Relaxed structures from a DFT study of Ti substituting for Si at the asymmetric 82° grain boundary (-1 3 -2)/(-1 0 1) in C54 TiSi2

They can include metastable forms and reference structures, such as a clean host or a free molecule. Learned potentials proposed many of the starting structures, and made any amorphous part.

A form of the boundary (Si116Ti64), relaxed in r2SCAN:
180
Lattice="8.2465 0 0.0042 0.0123 9.7648 -0.0019 2.1789 1.0948 31.6009" pbc="T T T"
Si 5.538 6.348 0.465
Si 2.755 6.381 0.501
Ti 8.269 6.367 0.484
Si 0.688 8.816 0.504
Si 3.468 8.806 0.456
Ti 6.2 8.81 0.487
Si 0.676 2.139 1.617
Si 3.454 2.093 1.56
Ti 6.182 2.131 1.597
Si 1.406 4.54 1.58
Ti 4.133 4.548 1.604
Si 6.875 4.578 1.637
Si 7.58 0.239 2.494
Si 1.444 7.478 2.497
Ti 4.168 7.516 2.543
Ti 2.059 0.216 2.573
Si 4.8 0.218 2.583
Si 6.869 7.528 2.577
Ti 2.092 3.29 3.684
Si 4.804 3.295 3.726
Si 7.603 3.276 3.676
Si 5.532 5.703 3.729
Si 2.751 5.753 3.747
Ti 8.275 5.724 3.764
Si 2.913 8.625 4.51
Ti 8.309 8.644 4.454
Ti 6.187 1.367 4.594
Si 5.618 8.618 4.565
Si 0.721 1.35 4.706
Si 3.423 1.336 4.677
Si 3.492 4.422 5.742
Si 1.405 6.821 5.777
Ti 6.2 4.468 5.851
Ti 4.127 6.919 5.943
Si 0.63 4.514 6.045
Si 6.856 7.057 6.037
Ti 1.607 9.356 6.534
Si 7.14 9.746 6.511
Si 7.641 2.407 6.609
Si 4.854 2.463 6.728
Ti 4.421 9.718 6.666
Ti 2.144 2.467 6.761
Ti 2.311 5.616 7.972
Si 5.118 5.748 8.221
Ti 7.807 5.861 8.363
Si 3.532 7.937 8.384
Si 2.755 0.719 8.539
Ti 6.295 8.246 8.478
Si 5.73 0.992 8.624
Ti 8.369 0.966 8.618
Si 3.635 3.414 8.581
Ti 6.29 3.441 8.645
Si 0.623 3.512 8.6
Si 0.799 8.116 8.661
Ti 2.128 2.243 10.515
Si 4.926 7.095 10.529
Ti 4.212 9.532 10.471
Si 4.915 2.232 10.616
Si 7.573 2.243 10.65
Si 1.489 4.732 10.559
Ti 4.195 4.694 10.609
Ti 2.184 7.129 10.582
Si 7.569 7.113 10.624
Si 1.427 9.529 10.627
Si 7.021 9.547 10.614
Si 6.964 4.701 10.667
Si 3.477 1.049 12.635
Si 2.855 3.502 12.646
Ti 6.266 1.071 12.69
Si 9.05 1.082 12.687
Si 5.517 3.513 12.705
Ti 8.324 3.532 12.682
Si 3.467 5.954 12.681
Ti 6.237 5.964 12.698
Si 9.028 5.968 12.674
Si 2.856 8.39 12.673
Si 5.531 8.403 12.655
Ti 8.314 8.401 12.691
Ti 4.185 2.338 14.748
Ti 2.131 4.784 14.742
Ti 4.2 7.231 14.749
Ti 2.146 9.67 14.746
Si 1.409 2.345 14.763
Si 6.97 2.35 14.772
Si 4.911 4.782 14.77
Si 7.59 4.789 14.771
Si 1.42 7.229 14.76
Si 6.984 7.241 14.766
Si 4.927 9.67 14.755
Si 7.604 9.677 14.77
Si 2.85 1.177 16.83
Si 5.527 1.183 16.845
Si 3.47 3.612 16.834
Si 9.034 3.624 16.84
Si 2.864 6.065 16.829
Si 5.543 6.071 16.83
Si 3.484 8.504 16.828
Si 9.045 8.508 16.837
Ti 8.308 1.183 16.854
Ti 6.254 3.623 16.851
Ti 8.323 6.07 16.858
Ti 6.269 8.515 16.852
Ti 2.14 2.452 18.909
Si 4.922 2.451 18.945
Si 7.598 2.463 18.927
Si 1.426 4.885 18.926
Ti 4.217 4.889 18.902
Si 6.987 4.899 18.919
Ti 2.13 7.322 18.918
Si 4.937 7.341 18.895
Si 1.404 9.772 18.913
Ti 4.188 9.782 18.91
Si 7.599 7.351 18.954
Si 6.977 9.804 18.965
Si 3.49 6.152 20.933
Si 3.433 1.307 20.986
Si 9.027 1.324 20.973
Si 2.885 3.74 20.976
Ti 8.27 3.724 21.018
Si 8.965 6.121 21.041
Ti 6.259 6.159 20.991
Si 2.881 8.611 20.95
Si 5.539 8.621 20.984
Ti 6.242 1.322 21.129
Si 5.528 3.758 21.07
Ti 8.326 8.61 21.085
Si 9.655 2.738 22.939
Si 9.831 7.342 23
Ti 4.164 7.412 22.955
Si 6.819 7.439 23.019
Ti 2.085 9.887 22.982
Si 4.724 9.862 22.976
Ti 4.159 2.607 23.122
Si 7.699 10.134 23.061
Si 6.922 2.917 23.216
Ti 2.647 4.992 23.237
Si 5.336 5.106 23.379
Ti 8.143 5.238 23.628
Ti 8.31 8.386 24.839
Ti 6.033 1.135 24.934
Si 5.6 8.391 24.872
Si 2.813 8.446 24.991
Si 3.314 1.107 25.089
Ti 8.847 1.497 25.066
Si 3.598 3.797 25.563
Si 9.824 6.34 25.555
Ti 6.327 3.935 25.657
Ti 4.254 6.385 25.749
Si 9.049 4.032 25.823
Si 6.962 6.431 25.858
Si 7.031 9.517 26.923
Si 9.733 9.504 26.894
Si 4.836 2.235 27.035
Ti 4.267 9.486 27.006
Ti 2.145 2.21 27.146
Si 7.541 2.228 27.09
Ti 2.179 5.129 27.836
Si 7.702 5.1 27.853
Si 4.922 5.15 27.871
Si 2.851 7.578 27.924
Si 5.65 7.558 27.874
Ti 8.362 7.564 27.916
Si 3.585 3.325 29.023
Si 5.654 10.635 29.017
Ti 8.395 10.637 29.027
Ti 6.286 3.337 29.057
Si 9.01 3.375 29.103
Si 2.874 10.614 29.106
Si 3.579 6.275 29.963
Ti 6.321 6.306 29.996
Si 9.048 6.313 30.02
Ti 4.272 8.723 30.003
Si 9.778 8.715 29.983
Si 7 8.76 30.04
Ti 4.254 2.043 31.113
Si 6.986 2.047 31.144
Si 9.766 2.037 31.096
Ti 2.185 4.486 31.116
Si 4.915 4.505 31.135
Si 7.699 4.473 31.099

A form of the boundary (Si116Ti64), relaxed in r2SCAN:
180
Lattice="8.2465 0 0.002 0.0123 9.7648 0.001 1.8635 1.1474 31.476" pbc="T T T"
Si 2.752 6.396 0.518
Si 5.532 6.364 0.478
Ti 8.264 6.382 0.506
Si 0.69 8.833 0.526
Si 3.469 8.815 0.472
Ti 6.197 8.819 0.507
Si 3.458 2.088 1.543
Si 0.681 2.114 1.594
Ti 6.186 2.113 1.583
Si 1.402 4.532 1.551
Ti 4.132 4.547 1.591
Si 6.864 4.57 1.606
Si 7.591 0.202 2.516
Si 1.429 7.503 2.534
Ti 2.072 0.205 2.579
Si 4.8 0.221 2.601
Ti 4.161 7.531 2.565
Si 6.878 7.548 2.603
Ti 2.077 3.284 3.643
Si 7.551 3.305 3.636
Si 4.796 3.292 3.707
Si 2.755 5.731 3.687
Si 5.533 5.709 3.695
Ti 8.272 5.721 3.711
Si 0.647 1.426 4.558
Si 3.461 1.359 4.595
Ti 6.193 1.353 4.581
Si 5.585 8.634 4.627
Ti 8.341 8.679 4.592
Si 2.786 8.636 4.659
Si 3.429 4.433 5.711
Ti 6.139 4.473 5.821
Si 1.41 6.773 5.799
Ti 4.153 6.877 5.896
Si 0.565 4.496 5.951
Si 6.949 7.049 6.044
Si 1.42 9.933 6.432
Si 7.537 2.452 6.567
Si 6.933 9.724 6.592
Ti 2.074 2.544 6.74
Si 4.761 2.454 6.673
Ti 4.16 9.74 6.673
Ti 2.177 5.49 7.968
Ti 0.591 8.152 7.96
Si 4.921 5.677 8.168
Ti 7.582 5.791 8.304
Si 3.38 7.819 8.345
Ti 6.02 8.237 8.442
Si 2.47 0.65 8.515
Si 5.558 1 8.575
Ti 8.174 1.082 8.569
Si 3.571 3.393 8.56
Ti 6.178 3.425 8.62
Si 8.728 3.535 8.568
Ti 1.992 2.288 10.442
Si 7.52 7.212 10.428
Si 1.192 9.541 10.45
Ti 4.026 9.548 10.396
Si 1.341 4.758 10.541
Si 4.761 7.127 10.522
Ti 2.02 7.156 10.49
Si 6.848 9.582 10.527
Si 4.759 2.245 10.577
Si 7.42 2.281 10.635
Ti 4.06 4.72 10.581
Si 6.823 4.745 10.626
Si 3.312 1.081 12.568
Ti 6.106 1.093 12.636
Si 8.913 1.104 12.599
Si 2.708 3.539 12.597
Ti 8.171 3.566 12.64
Si 3.299 5.997 12.618
Ti 6.085 6.002 12.637
Si 8.862 6.011 12.59
Si 2.677 8.425 12.586
Si 5.367 8.433 12.603
Ti 8.139 8.429 12.605
Si 5.369 3.544 12.659
Si 1.242 2.373 14.701
Ti 4.025 2.367 14.687
Si 6.815 2.375 14.715
Ti 1.959 4.817 14.684
Si 4.742 4.816 14.714
Si 7.426 4.822 14.713
Si 1.252 7.267 14.692
Ti 4.036 7.264 14.686
Si 6.82 7.276 14.703
Ti 1.985 9.704 14.676
Si 4.761 9.701 14.69
Si 7.448 9.706 14.705
Si 2.682 1.209 16.77
Si 5.369 1.215 16.785
Ti 8.145 1.211 16.8
Si 3.31 3.64 16.772
Si 8.879 3.649 16.784
Ti 6.094 3.652 16.79
Si 2.704 6.093 16.763
Si 5.388 6.1 16.761
Ti 8.171 6.099 16.791
Si 3.315 8.54 16.76
Ti 6.105 8.549 16.788
Si 8.888 8.543 16.774
Ti 4.045 4.913 18.838
Ti 1.959 7.349 18.835
Si 4.761 7.371 18.816
Ti 4.024 9.823 18.839
Ti 1.991 2.486 18.87
Si 4.763 2.483 18.873
Si 7.453 2.49 18.89
Si 1.268 4.904 18.885
Si 6.831 4.918 18.858
Si 7.422 7.376 18.879
Si 1.217 9.811 18.877
Si 6.818 9.834 18.907
Si 3.307 6.17 20.85
Si 2.71 8.634 20.841
Si 3.282 1.333 20.948
Ti 6.07 6.196 20.895
Si 8.789 6.158 20.934
Si 5.371 8.67 20.899
Si 8.938 1.375 21.026
Si 2.61 3.704 21.047
Si 5.369 3.789 20.954
Ti 8.11 3.759 20.985
Ti 8.138 8.628 21.034
Ti 6.104 1.367 21.08
Si 1.402 7.381 22.907
Ti 3.952 7.49 22.856
Si 6.559 7.522 22.916
Ti 1.956 9.834 22.907
Si 4.572 9.916 22.9
Ti 4.11 2.678 23.033
Si 7.66 10.265 22.961
Si 6.75 3.096 23.131
Ti 2.548 5.124 23.171
Si 5.209 5.238 23.307
Ti 9.539 2.764 23.516
Ti 7.953 5.426 23.508
Ti 8.056 8.371 24.735
Ti 5.97 1.176 24.803
Si 5.369 8.461 24.802
Si 3.197 1.191 24.883
Si 2.594 8.463 24.908
Si 8.71 0.983 25.043
Si 3.181 3.866 25.431
Si 9.565 6.419 25.524
Ti 5.977 4.038 25.579
Si 8.72 4.143 25.676
Ti 3.991 6.442 25.655
Si 6.701 6.482 25.765
Si 4.545 2.282 26.848
Si 7.345 2.28 26.816
Ti 1.789 2.237 26.883
Si 9.484 9.489 26.918
Ti 3.937 9.562 26.894
Si 6.669 9.557 26.881
Ti 1.858 5.194 27.764
Si 4.597 5.206 27.78
Si 7.375 5.184 27.789
Si 2.579 7.611 27.839
Si 5.335 7.623 27.768
Ti 8.053 7.632 27.832
Si 3.252 3.367 28.873
Ti 5.969 3.385 28.91
Si 8.701 3.412 28.941
Si 5.33 10.695 28.874
Ti 8.058 10.71 28.897
Si 2.539 10.714 28.96
Si 3.266 6.345 29.87
Ti 5.998 6.368 29.884
Si 8.728 6.384 29.924
Ti 3.944 8.803 29.892
Si 6.672 8.828 29.933
Si 9.449 8.802 29.882
Si 9.44 2.082 30.949
Ti 3.933 2.097 30.968
Si 6.661 2.1 31.003
Ti 1.866 4.533 30.97
Si 7.378 4.52 30.958
Si 4.598 4.551 30.998

A form of the boundary (Si116Ti64), relaxed in r2SCAN:
180
Lattice="8.2465 0 -0.0028 0.0123 9.7648 0.0059 2.3325 0.965 31.7285" pbc="T T T"
Si 2.752 6.39 0.514
Si 5.529 6.358 0.473
Ti 8.267 6.371 0.49
Si 0.682 8.825 0.515
Si 3.466 8.809 0.465
Ti 6.197 8.818 0.492
Si 0.681 2.132 1.614
Si 3.451 2.092 1.557
Ti 6.184 2.122 1.59
Si 1.408 4.533 1.564
Ti 4.132 4.541 1.594
Si 6.874 4.568 1.626
Si 7.586 0.231 2.51
Si 1.437 7.495 2.511
Ti 2.064 0.218 2.57
Si 4.802 0.228 2.579
Ti 4.152 7.535 2.564
Si 6.865 7.536 2.576
Si 7.623 3.244 3.647
Ti 2.1 3.269 3.669
Si 4.791 3.289 3.72
Si 2.754 5.743 3.747
Si 5.535 5.685 3.676
Ti 8.276 5.704 3.706
Ti 8.288 8.645 4.501
Ti 6.196 1.39 4.613
Si 2.871 8.686 4.569
Si 5.563 8.675 4.581
Si 3.428 1.355 4.707
Si 0.761 1.314 4.779
Si 1.42 6.783 5.686
Si 3.488 4.425 5.775
Ti 6.202 4.431 5.813
Si 6.8 6.948 5.766
Si 0.704 4.444 5.868
Ti 4.136 6.924 5.947
Si 7.132 9.843 6.53
Si 7.654 2.458 6.653
Ti 1.546 9.167 6.695
Ti 4.398 9.744 6.706
Ti 2.113 2.489 6.835
Si 4.846 2.475 6.801
Si 7.556 5.679 7.718
Ti 2.089 5.707 7.996
Si 4.989 5.74 8.22
Si 3.554 7.926 8.382
Ti 6.364 8.191 8.374
Si 2.754 0.698 8.584
Si 3.591 3.506 8.62
Si 5.78 0.989 8.664
Ti 8.413 0.987 8.651
Ti 6.302 3.498 8.689
Si 8.883 3.576 8.76
Si 0.782 8.09 8.889
Ti 7.762 6.304 10.174
Ti 4.26 9.502 10.498
Ti 2.195 2.201 10.588
Si 1.689 4.697 10.63
Ti 2.424 7.123 10.637
Si 5.174 7.12 10.566
Si 7.099 9.278 10.613
Si 4.969 2.185 10.675
Ti 4.293 4.699 10.655
Si 1.495 9.507 10.727
Si 7.706 2.029 10.752
Si 6.799 4.187 10.96
Si 3.539 0.989 12.702
Ti 6.317 0.983 12.733
Si 2.938 3.444 12.719
Si 9.071 5.97 12.657
Si 5.622 8.329 12.708
Ti 8.377 8.361 12.736
Si 9.115 1.029 12.776
Ti 8.413 3.485 12.757
Si 3.537 5.906 12.757
Ti 6.301 5.889 12.774
Si 2.921 8.347 12.757
Si 5.518 3.417 12.862
Si 1.472 2.297 14.845
Ti 4.234 2.279 14.824
Si 7.03 2.291 14.828
Ti 2.187 4.738 14.791
Si 7.651 4.742 14.839
Si 1.476 7.184 14.8
Ti 4.268 7.18 14.818
Si 7.061 7.196 14.815
Ti 2.215 9.622 14.811
Si 5 9.616 14.811
Si 7.674 9.625 14.819
Si 4.97 4.734 14.853
Si 2.906 1.124 16.909
Si 5.581 1.133 16.918
Ti 8.366 1.127 16.917
Si 3.519 3.554 16.914
Ti 6.313 3.569 16.911
Si 9.105 3.565 16.928
Si 2.93 6.007 16.89
Si 5.611 6.015 16.876
Ti 8.394 6.011 16.937
Si 3.551 8.458 16.9
Ti 6.347 8.47 16.904
Si 9.109 8.452 16.884
Si 5.063 7.332 18.866
Ti 2.204 2.388 18.992
Si 4.959 2.42 19.02
Si 7.659 2.403 18.972
Si 7.044 4.843 18.972
Ti 4.28 4.86 18.955
Ti 2.167 7.264 18.971
Si 7.643 7.305 19.01
Si 1.465 9.72 18.952
Ti 4.264 9.766 18.995
Si 7.042 9.761 19.026
Si 1.509 4.779 19.072
Si 3.782 6.562 20.769
Si 9.086 1.242 21.002
Si 2.874 8.72 20.976
Si 3.482 1.471 21.115
Ti 8.156 3.626 21.092
Ti 6.287 6.05 21.074
Si 8.892 6.052 21.098
Ti 8.386 8.548 21.14
Si 5.611 8.564 21.053
Ti 6.321 1.247 21.23
Si 5.407 3.629 21.162
Ti 2.819 4.445 21.555
Si 9.799 2.659 22.84
Si 1.698 7.173 22.969
Ti 4.279 7.251 23.039
Si 6.99 7.243 23.109
Ti 2.168 9.762 23.078
Si 4.801 9.76 23.065
Si 7.826 10.051 23.145
Si 7.027 2.824 23.347
Ti 4.217 2.558 23.354
Si 5.592 5.009 23.508
Ti 8.492 5.042 23.732
Si 3.025 5.07 24.011
Si 5.735 8.274 24.927
Ti 8.468 8.26 24.893
Ti 6.183 1.005 25.023
Ti 9.035 1.582 25.034
Si 2.927 8.291 25.076
Si 3.449 0.907 25.199
Ti 6.444 3.825 25.781
Ti 4.379 6.319 25.916
Si 9.876 6.305 25.861
Si 3.78 3.802 25.962
Si 9.16 3.967 26.042
Si 7.093 6.324 25.954
Si 9.82 9.435 26.949
Si 7.152 9.394 27.021
Si 5.018 2.074 27.147
Ti 4.385 9.359 27.115
Ti 2.292 2.105 27.228
Si 7.709 2.063 27.16
Ti 2.304 5.045 28.023
Si 7.827 5.006 27.982
Si 5.79 7.46 28.008
Si 5.046 5.064 28.052
Si 2.958 7.505 28.081
Ti 8.481 7.481 28.06
Si 5.779 10.521 29.149
Si 3.716 3.213 29.153
Ti 6.429 3.214 29.164
Si 9.144 3.254 29.218
Si 2.995 10.518 29.219
Ti 8.517 10.531 29.159
Si 3.707 6.181 30.102
Ti 6.449 6.208 30.135
Ti 4.396 8.627 30.139
Si 9.9 8.617 30.115
Si 9.173 6.216 30.165
Si 7.13 8.657 30.172
Ti 4.384 1.931 31.236
Si 9.899 1.924 31.214
Ti 2.314 4.378 31.239
Si 7.829 4.359 31.214
Si 7.115 1.94 31.263
Si 5.052 4.391 31.256

A form of the boundary (Si116Ti64), relaxed in r2SCAN:
180
Lattice="8.2465 0 0.002 0.0123 9.7648 0.0031 2.0301 1.0653 31.5989" pbc="T T T"
Si 2.748 6.391 0.513
Si 5.532 6.354 0.478
Ti 8.262 6.378 0.506
Si 0.69 8.828 0.524
Si 3.469 8.81 0.463
Ti 6.198 8.812 0.506
Si 3.452 2.094 1.536
Si 0.676 2.125 1.598
Ti 6.176 2.117 1.587
Si 1.395 4.533 1.565
Ti 4.13 4.554 1.598
Si 6.864 4.572 1.627
Si 7.575 0.227 2.509
Si 1.453 7.509 2.525
Ti 4.169 7.516 2.55
Ti 2.066 0.223 2.588
Si 4.798 0.211 2.621
Si 6.894 7.533 2.613
Si 7.584 3.272 3.643
Ti 2.086 3.288 3.662
Si 4.812 3.303 3.708
Si 2.756 5.741 3.728
Ti 8.301 5.702 3.698
Si 5.588 5.796 3.822
Ti 8.371 8.732 4.52
Si 3.473 1.358 4.618
Ti 6.197 1.361 4.604
Si 5.619 8.589 4.619
Si 0.69 1.425 4.656
Si 2.813 8.703 4.659
Si 3.46 4.386 5.713
Si 1.46 6.844 5.723
Ti 6.146 4.345 5.819
Ti 4.097 6.878 5.911
Si 0.464 4.605 6.13
Ti 7.049 6.957 6.17
Si 7.586 2.365 6.615
Si 6.984 9.641 6.569
Si 1.402 9.715 6.614
Si 4.788 2.41 6.728
Ti 4.253 9.682 6.676
Ti 2.063 2.495 6.755
Ti 2.28 5.557 7.958
Si 5.201 5.768 8.005
Si 3.524 7.804 8.399
Si 2.73 0.795 8.541
Ti 7.777 5.798 8.548
Si 0.619 8.11 8.465
Ti 6.2 8.247 8.547
Si 5.64 0.967 8.6
Ti 8.258 0.959 8.625
Si 3.551 3.381 8.59
Si 8.793 3.473 8.621
Ti 6.211 3.403 8.663
Ti 4.103 9.529 10.444
Ti 2.046 2.234 10.52
Si 1.409 4.727 10.544
Ti 2.08 7.131 10.521
Si 4.833 2.224 10.623
Ti 4.159 4.701 10.577
Si 4.833 7.119 10.566
Si 1.324 9.518 10.575
Si 6.921 9.565 10.634
Si 7.495 2.228 10.678
Si 6.927 4.658 10.72
Si 7.491 7.144 10.66
Si 3.396 1.034 12.634
Si 2.788 3.49 12.647
Si 2.762 8.373 12.645
Ti 6.184 1.07 12.706
Si 8.978 1.069 12.676
Si 5.445 3.511 12.71
Ti 8.255 3.518 12.7
Si 3.378 5.936 12.663
Ti 6.154 5.966 12.704
Si 8.956 5.962 12.666
Si 5.451 8.408 12.666
Ti 8.235 8.402 12.699
Ti 4.109 2.331 14.742
Ti 2.054 4.776 14.735
Ti 4.117 7.221 14.737
Ti 2.065 9.658 14.736
Si 1.331 2.334 14.762
Si 6.896 2.349 14.781
Si 4.832 4.776 14.771
Si 7.513 4.789 14.773
Si 1.334 7.22 14.758
Si 6.902 7.24 14.767
Si 4.843 9.663 14.757
Si 7.526 9.677 14.778
Si 2.77 1.163 16.82
Si 5.454 1.177 16.841
Si 3.395 3.6 16.831
Si 8.962 3.621 16.84
Si 2.783 6.051 16.825
Si 5.465 6.064 16.827
Si 3.401 8.491 16.817
Si 8.965 8.506 16.836
Ti 8.232 1.182 16.862
Ti 6.179 3.619 16.861
Ti 8.243 6.064 16.863
Ti 6.187 8.509 16.856
Ti 2.061 2.438 18.899
Si 4.845 2.432 18.932
Si 1.341 4.878 18.932
Ti 4.143 4.874 18.894
Si 6.918 4.904 18.935
Ti 2.042 7.322 18.898
Si 4.851 7.329 18.888
Si 1.318 9.771 18.922
Ti 4.112 9.77 18.892
Si 7.534 2.467 18.953
Si 7.508 7.35 18.951
Si 6.901 9.806 18.964
Si 2.806 3.696 20.938
Si 3.37 6.183 20.879
Si 2.801 8.612 20.92
Si 3.376 1.275 20.964
Si 8.973 1.322 21.023
Si 5.464 3.721 21.032
Ti 6.137 6.139 21.021
Si 5.464 8.616 20.975
Ti 8.216 3.709 21.077
Si 8.888 6.113 21.054
Ti 8.251 8.606 21.078
Ti 6.193 1.311 21.154
Ti 4.086 7.437 22.935
Si 1.504 7.367 22.977
Si 6.746 7.46 23.008
Ti 2.039 9.881 22.973
Si 4.657 9.873 22.998
Ti 4.096 2.593 23.051
Si 9.678 2.73 23.133
Ti 2.519 5.043 23.05
Si 7.566 10.045 23.057
Si 6.773 3.037 23.199
Si 5.095 5.072 23.593
Ti 8.016 5.283 23.64
Ti 8.234 8.345 24.843
Ti 6.043 1.158 24.922
Si 5.508 8.43 24.871
Si 8.895 1.125 24.984
Si 3.312 1.199 25.029
Si 2.71 8.475 24.983
Ti 3.248 3.883 25.428
Si 9.832 6.235 25.468
Ti 6.199 3.962 25.688
Ti 4.15 6.495 25.779
Si 8.836 3.996 25.875
Si 6.837 6.454 25.885
Si 7.484 2.137 26.939
Si 9.606 9.415 26.942
Si 4.678 2.251 26.979
Ti 4.099 9.479 26.994
Si 6.823 9.482 26.98
Ti 1.925 2.108 27.078
Si 4.709 5.044 27.776
Ti 1.996 5.138 27.9
Si 7.54 5.099 27.87
Si 5.484 7.537 27.89
Ti 8.21 7.553 27.936
Si 2.712 7.568 27.955
Si 3.402 3.307 28.985
Ti 6.127 3.324 29.048
Si 5.498 10.629 28.978
Ti 8.23 10.617 29.01
Si 8.844 3.332 29.073
Si 2.722 10.613 29.089
Si 3.432 6.268 29.971
Ti 6.167 6.286 30
Si 8.902 6.307 30.033
Ti 4.12 8.723 30.011
Si 9.62 8.715 30
Si 6.844 8.746 30.062
Ti 4.098 2.028 31.092
Si 6.827 2.03 31.135
Si 9.607 2.012 31.074
Si 7.549 4.449 31.085
Ti 2.034 4.462 31.092
Si 4.764 4.486 31.12

A form of the boundary (Si116Ti64), relaxed in r2SCAN:
180
Lattice="8.2465 0 0.0004 0.0123 9.7648 0.0019 2.142 0.9505 31.5312" pbc="T T T"
Si 5.552 6.319 0.441
Si 3.469 8.805 0.422
Si 2.737 6.378 0.494
Ti 8.277 6.369 0.508
Si 0.694 8.828 0.511
Ti 6.188 8.796 0.505
Si 3.466 2.119 1.562
Ti 6.18 2.105 1.614
Si 0.672 2.154 1.603
Si 1.406 4.551 1.603
Ti 4.135 4.56 1.636
Si 6.878 4.567 1.648
Si 7.605 0.206 2.469
Ti 2.048 0.257 2.509
Si 1.469 7.52 2.503
Ti 4.214 7.452 2.472
Si 4.732 0.173 2.628
Si 6.879 7.516 2.598
Si 4.805 3.245 3.745
Ti 2.092 3.31 3.701
Si 7.605 3.272 3.675
Si 5.577 5.645 3.73
Ti 8.311 5.734 3.805
Si 2.821 5.771 3.826
Ti 8.263 8.643 4.512
Si 0.773 1.316 4.627
Si 3.438 1.303 4.608
Ti 6.236 1.308 4.568
Ti 2.79 8.462 4.579
Si 5.528 8.562 4.613
Si 3.47 4.328 5.787
Ti 6.199 4.41 5.864
Si 0.653 4.424 6.019
Si 6.946 7.009 6.024
Ti 4.219 6.737 6.056
Si 1.424 6.781 6.059
Si 7.005 9.662 6.532
Si 7.602 2.343 6.579
Si 1.502 9.542 6.575
Si 4.865 2.366 6.673
Ti 4.252 9.659 6.695
Ti 2.111 2.383 6.783
Ti 2.33 5.386 8.08
Si 5.155 5.631 8.278
Ti 7.848 5.817 8.318
Si 3.563 7.738 8.398
Si 0.749 8.086 8.542
Ti 6.259 8.152 8.473
Si 2.779 0.728 8.568
Si 5.684 0.884 8.581
Ti 8.321 0.896 8.556
Si 3.676 3.259 8.585
Ti 6.269 3.335 8.638
Si 8.809 3.435 8.583
Ti 4.174 9.449 10.439
Ti 2.097 2.199 10.485
Si 4.894 7.012 10.521
Ti 2.132 7.076 10.533
Si 4.892 2.146 10.592
Si 7.553 2.174 10.621
Ti 4.173 4.606 10.598
Si 6.937 4.634 10.631
Si 1.435 4.68 10.569
Si 7.544 7.043 10.576
Si 1.404 9.475 10.556
Si 6.99 9.483 10.571
Si 3.446 0.982 12.601
Si 9.029 1.019 12.647
Si 2.837 3.441 12.627
Si 3.436 5.891 12.647
Si 2.827 8.321 12.633
Si 5.504 8.335 12.628
Ti 8.29 8.338 12.644
Ti 6.242 0.998 12.655
Si 5.494 3.445 12.676
Ti 8.3 3.468 12.65
Ti 6.215 5.9 12.661
Si 9.001 5.907 12.65
Si 1.381 2.279 14.729
Ti 4.161 2.271 14.714
Si 6.948 2.28 14.739
Ti 2.101 4.72 14.715
Si 4.883 4.718 14.737
Si 7.562 4.721 14.736
Si 1.394 7.168 14.726
Ti 4.173 7.166 14.714
Si 6.956 7.174 14.731
Ti 2.12 9.607 14.709
Si 4.899 9.605 14.723
Si 7.582 9.606 14.734
Si 2.82 1.115 16.797
Si 5.503 1.116 16.808
Ti 8.283 1.115 16.822
Si 3.447 3.548 16.8
Ti 6.229 3.555 16.817
Si 9.008 3.553 16.805
Si 2.84 6 16.795
Si 5.519 6.004 16.793
Ti 8.301 6.001 16.816
Si 3.454 8.441 16.792
Si 9.022 8.442 16.802
Ti 6.241 8.45 16.817
Ti 2.112 2.384 18.887
Si 4.898 2.387 18.903
Si 7.575 2.4 18.898
Si 1.401 4.814 18.881
Ti 4.188 4.822 18.869
Si 6.967 4.83 18.883
Ti 2.102 7.254 18.881
Si 4.908 7.276 18.855
Si 7.565 7.281 18.904
Si 1.373 9.703 18.884
Ti 4.16 9.724 18.876
Si 6.956 9.74 18.93
Si 3.465 6.087 20.9
Ti 6.23 6.115 20.933
Si 2.849 8.548 20.91
Si 5.511 8.576 20.939
Si 3.412 1.239 20.96
Si 8.998 1.247 20.975
Ti 8.27 3.646 20.998
Si 2.859 3.679 20.955
Si 5.508 3.709 21.01
Si 8.967 6.042 20.962
Ti 8.305 8.522 21.046
Ti 6.228 1.273 21.092
Si 1.593 7.287 22.948
Ti 4.133 7.387 22.893
Si 6.727 7.462 22.946
Si 9.653 2.636 22.989
Ti 2.081 9.825 22.975
Si 4.718 9.838 22.95
Si 7.623 9.993 22.963
Ti 4.143 2.57 23.058
Si 6.84 2.983 23.133
Ti 2.554 4.904 23.213
Si 5.248 5.09 23.253
Ti 8.072 5.335 23.451
Ti 8.291 8.339 24.748
Ti 6.151 1.062 24.836
Si 5.537 8.355 24.858
Si 3.398 1.06 24.999
Si 8.9 1.18 24.956
Si 2.8 8.379 24.952
Si 3.456 3.712 25.506
Si 8.978 3.94 25.472
Ti 6.183 3.985 25.475
Si 9.749 6.298 25.512
Ti 4.203 6.312 25.667
Si 6.933 6.393 25.744
Si 4.874 2.159 26.918
Si 6.964 9.419 26.923
Si 9.629 9.405 26.903
Ti 2.139 2.078 27.019
Ti 7.613 2.26 26.952
Ti 4.167 9.414 26.963
Ti 2.091 4.988 27.726
Si 7.581 4.951 27.704
Si 4.826 5.077 27.801
Ti 8.31 7.412 27.83
Si 5.598 7.477 27.786
Si 2.797 7.449 27.856
Si 3.523 3.206 28.933
Si 5.67 10.549 28.902
Si 8.934 3.202 29.028
Ti 8.354 10.465 29.021
Ti 6.188 3.269 29.059
Si 2.797 10.515 29.062
Si 3.524 6.154 29.883
Ti 6.267 6.161 29.895
Si 8.996 6.171 29.928
Ti 4.222 8.616 29.916
Si 9.73 8.567 29.928
Si 6.937 8.603 29.969
Ti 4.214 1.925 31.026
Si 9.709 1.893 31.02
Si 7.665 4.344 31.037
Ti 2.125 4.352 31.023
Si 6.933 1.917 31.108
Si 4.85 4.402 31.09
